Relaxed surfaces of Y6SbS4 (C2/m)

Miller indices refer to the conventional cell with roughly a = 6.9 Å, b = 11.9 Å, c = 6.9 Å, beta = 109.5°. A slab's termination, or an adsorbate's site, needn't be the most stable one. Unless it was free, the lattice is the bulk crystal's, which may come from another functional.

A (131) slab (16 S, 4 Sb and 24 Y atoms), relaxed in r2SCAN:
44
Lattice="8.9355 0 0 -3.4901 10.542 0 0 0 24.0872" pbc="T T F"
Sb 0.27 8.895 7.325
S 3.813 7.07 7.593
S 0.211 0.154 7.727
S 5.558 1.897 7.764
S -1.525 5.346 7.768
Y -0.793 2.705 7.856
Y 2.854 1.09 8.045
Y 1.185 6.15 7.993
Y 3.079 9.754 8.007
Y 4.794 4.565 8.084
Y -2.515 7.98 8.09
Y 3.793 7.109 10.419
Y 5.44 1.83 10.551
Y -1.591 5.564 10.629
Y 0.355 8.925 10.608
Y -3.219 10.447 10.624
S 2.854 0.954 10.711
Sb -0.671 2.729 10.726
Y 2.177 3.652 10.662
S 4.784 4.502 10.732
S 1.161 6.269 10.662
S 2.957 9.789 10.683
S 0.302 0.12 13.404
S 2.098 3.639 13.425
S -1.526 5.407 13.355
Y 1.082 6.256 13.425
Sb 3.929 7.179 13.361
S 0.404 8.954 13.376
Y 2.904 0.984 13.479
Y 4.85 4.344 13.458
Y -2.181 8.078 13.536
Y 2.988 10.003 13.464
Y -0.534 2.8 13.668
Y 5.773 1.929 15.997
Y -1.535 5.343 16.004
Y 0.404 8.818 16.042
Y 0.18 0.154 16.08
Y 2.073 3.758 16.094
Y 4.052 7.203 16.231
S 4.784 4.563 16.319
S -2.3 8.012 16.323
S 3.047 9.755 16.36
S -0.555 2.839 16.494
Sb 2.988 1.013 16.762

A (10-1) slab (16 S, 4 Sb and 24 Y atoms), relaxed in r2SCAN with the first 22 atoms held:
44
Lattice="7.8853 0 0 0 12.1627 0 0 0 23.9978" pbc="T T F"
Y 5.877 6.081 10.426
Sb 3.912 0 10.611
Y 1.896 2.201 10.633
Y 5.929 2.201 10.588
S 3.912 4.06 10.611
S 7.855 4.143 10.611
S 7.855 8.019 10.611
S 3.912 8.103 10.611
Y 1.896 9.962 10.633
Y 5.929 9.962 10.588
Y 1.947 6.081 10.796
Y 7.834 0 13.202
S 1.926 1.938 13.387
S 5.869 2.022 13.387
Y 0 3.88 13.364
Y 3.852 3.88 13.41
Sb 5.869 6.081 13.387
Y 0 8.283 13.364
Y 3.852 8.283 13.41
S 5.869 10.141 13.387
S 1.926 10.225 13.387
Y 3.904 0 13.572
Sb 1.927 6.081 7.399
S 5.888 1.96 7.654
S 5.888 10.203 7.654
Y 3.92 0 7.796
S 1.937 1.961 7.77
S 1.937 10.202 7.77
Y 7.855 3.843 7.989
Y 3.91 3.891 7.964
Y 3.91 8.271 7.964
Y 7.855 8.319 7.989
Y 7.849 0 8.343
Y 1.932 6.081 15.655
Y 1.927 2.238 16.009
Y 5.871 2.19 16.034
Y 1.927 9.925 16.009
Y 5.871 9.973 16.034
S 7.844 4.121 16.228
Y 5.861 6.081 16.202
S 7.844 8.042 16.228
S 3.893 4.122 16.344
S 3.893 8.041 16.344
Sb 7.854 0 16.599

A (021) slab (12 S, 3 Sb and 18 Y atoms), relaxed in r2SCAN:
33
Lattice="6.7923 0 0 -1.146 8.8618 0 0 0 27.5108" pbc="T T F"
Y 4.487 4.601 7.922
S 3.363 7.003 7.932
Y 3.659 0.737 8.394
S 2.303 3.241 8.453
Sb -0.108 8.394 8.967
Y 1.31 5.739 9.189
Y 0.057 2.268 9.715
S 5.734 4.722 10.217
Y 4.443 7.144 10.552
S 4.584 0.901 10.868
Y 3.423 3.387 11.036
Y 1.114 8.636 11.952
S 1.141 2.257 12.258
Y 0.166 4.902 12.624
S 5.717 7.353 13.016
Y 5.692 0.939 13.332
Sb 4.542 3.658 13.755
Y 3.392 6.377 14.179
S 2.221 8.825 14.494
Y 2.126 2.415 14.887
S 1.151 5.06 15.253
Y 0.032 7.542 15.559
Y 5.662 3.929 16.474
S 4.5 6.415 16.643
Y 4.642 0.172 16.959
S 3.35 2.594 17.294
Y 2.235 5.048 17.795
Y 0.982 1.577 18.322
Sb 1.254 7.784 18.544
S -0.011 4.075 19.058
Y 5.425 6.579 19.117
S 5.721 0.314 19.579
Y 4.598 2.715 19.589

A (15-2) slab (24 S, 6 Sb and 36 Y atoms), relaxed in r2SCAN:
66
Lattice="10.5077 0 0 -2.1365 12.8628 0 0 0 28.4325" pbc="T T F"
Y 4.368 2.457 8.046
Y 7.838 3.632 8.035
S 9.255 5.774 8.729
Y 6.966 0.134 8.764
S 5.559 4.634 8.924
Sb 1.711 3.226 8.971
S 8.643 1.872 9.769
Y 4.017 9.052 9.818
Y 0.401 7.616 9.872
S 4.759 0.779 10.05
Y 7.131 6.308 10.365
Y 3.405 5.364 10.481
S 5.534 11.151 10.626
Y -0.492 4.047 10.835
S 1.721 9.914 10.76
Sb 8.479 8.912 10.942
Y 6.265 2.924 11.067
Y 2.58 1.609 11.486
Y 9.438 0.191 11.73
S 4.883 7.391 11.677
S 1.071 6.103 11.955
Y 3.211 11.862 12.009
Y -0.269 10.771 12.478
S 4.022 3.656 12.591
Y 6.225 9.522 12.839
S 0.302 2.352 12.906
Y 2.524 8.249 12.889
Sb 7.093 1.1 13.232
Y -1.136 7.036 13.435
S 1.177 12.811 13.614
Y 5.668 5.686 13.674
Y 1.742 4.418 13.981
S 7.935 11.504 13.951
Y 8.687 3.299 14.451
S 0.357 9.077 14.482
Y 4.76 2.031 14.759
S 7.115 7.769 14.819
Y 1.057 0.681 14.997
Sb 3.335 6.617 15.2
S -0.381 5.365 15.526
Y 5.768 12.331 15.544
Y 2.067 11.058 15.593
S 6.407 4.061 15.842
Y 8.562 9.81 15.955
Y 5.081 8.718 16.423
S 9.357 1.615 16.477
Y 0.99 7.526 16.703
S 5.545 0.327 16.755
Y 7.848 6.108 16.947
Y 4.164 4.794 17.366
Sb -0.187 11.668 17.491
Y 0.413 3.67 17.598
S 6.572 10.666 17.673
S 2.758 9.429 17.806
Y 7.023 2.354 17.952
Y 3.298 1.41 18.068
S 5.67 6.939 18.383
Y 10.027 0.101 18.561
Y 4.275 11.528 18.615
S 1.786 5.846 18.664
S 4.869 3.083 19.509
Sb 8.718 4.491 19.461
S 1.173 1.944 19.703
Y 3.463 7.583 19.669
Y 2.591 4.086 20.398
Y 6.061 5.26 20.387

A (13-1) slab (16 S, 4 Sb and 24 Y atoms), relaxed in r2SCAN:
44
Lattice="7.8853 0 0 -2.0166 10.3124 0 0 0 28.6148" pbc="T T F"
Y 3.902 1.84 7.971
Y 0.092 9.092 8.099
Y 3.73 9.012 8.18
Sb 3.915 4.547 9.061
S 5.978 1.071 9.332
S 5.907 7.888 9.376
S 1.926 0.988 9.513
S 1.855 7.78 9.512
Y -0.101 6.551 10.953
Y 2.021 10.192 11.014
Y 5.752 10.223 10.967
Y 1.945 3.226 11.088
Y 5.875 3.176 11.069
Y 3.92 6.773 11.058
S 1.947 5.57 12.589
S -0.018 2.068 12.706
S 3.9 2.116 12.683
S 5.836 5.517 12.668
Sb -0.087 8.928 12.689
Y -0.002 4.427 14.113
Y 5.895 0.782 14.207
Y 3.849 4.443 14.183
Y 1.93 1.013 14.408
Y 1.959 7.665 14.432
Y 5.81 7.681 14.502
Sb 5.895 3.18 15.926
S -0.027 6.591 15.947
S 1.909 9.992 15.932
S 5.826 10.04 15.908
S 3.861 6.538 16.026
Y -0.067 8.932 17.545
Y 3.863 8.882 17.527
Y 0.056 1.885 17.648
Y 3.787 1.916 17.6
Y 1.889 5.335 17.557
Y 5.91 5.557 17.662
S 5.899 0.807 19.102
S 3.953 4.328 19.102
S -0.098 4.22 19.239
S 1.847 0.725 19.283
Sb 1.894 7.561 19.554
Y 2.078 3.096 20.435
Y 5.716 3.016 20.516
Y 1.907 10.268 20.643

A (010) slab (16 S, 4 Sb and 24 Y atoms), relaxed in r2SCAN:
44
Lattice="7.8853 0 0 -0.0604 11.1045 0 0 0 27.4627" pbc="T T F"
Sb 0 0 7.289
Y 0.027 2.882 8
Y 7.798 8.223 8
S 5.843 2.793 9.557
S 1.982 8.312 9.557
S 2.004 2.8 9.708
S 5.821 8.305 9.708
Y 6.058 0.021 9.822
Y 1.767 11.083 9.822
Y 6.051 5.519 9.938
Y 1.774 5.586 9.938
Y 4.01 2.766 11.54
Y 3.815 8.339 11.54
S 3.943 0 11.649
Y 7.813 2.781 11.596
Y 0.012 8.324 11.596
S 3.912 5.552 11.669
S 0 0 11.783
S -0.03 5.552 11.866
Y 5.881 0.184 13.731
Sb 2.001 2.776 13.731
Y 5.842 5.353 13.731
Y 1.983 5.752 13.731
Sb 5.824 8.328 13.731
Y 1.944 10.921 13.731
S -0.03 5.552 15.597
S 0 0 15.68
S 3.943 0 15.814
S 3.912 5.552 15.794
Y 4.01 2.766 15.922
Y 7.813 2.781 15.866
Y 0.012 8.324 15.866
Y 3.815 8.339 15.922
Y 6.051 5.519 17.525
Y 1.774 5.586 17.525
Y 6.058 0.021 17.641
Y 1.767 11.083 17.641
S 2.004 2.8 17.754
S 5.821 8.305 17.754
S 5.843 2.793 17.905
S 1.982 8.312 17.905
Y 0.027 2.882 19.462
Y 7.798 8.223 19.462
Sb 0 0 20.174
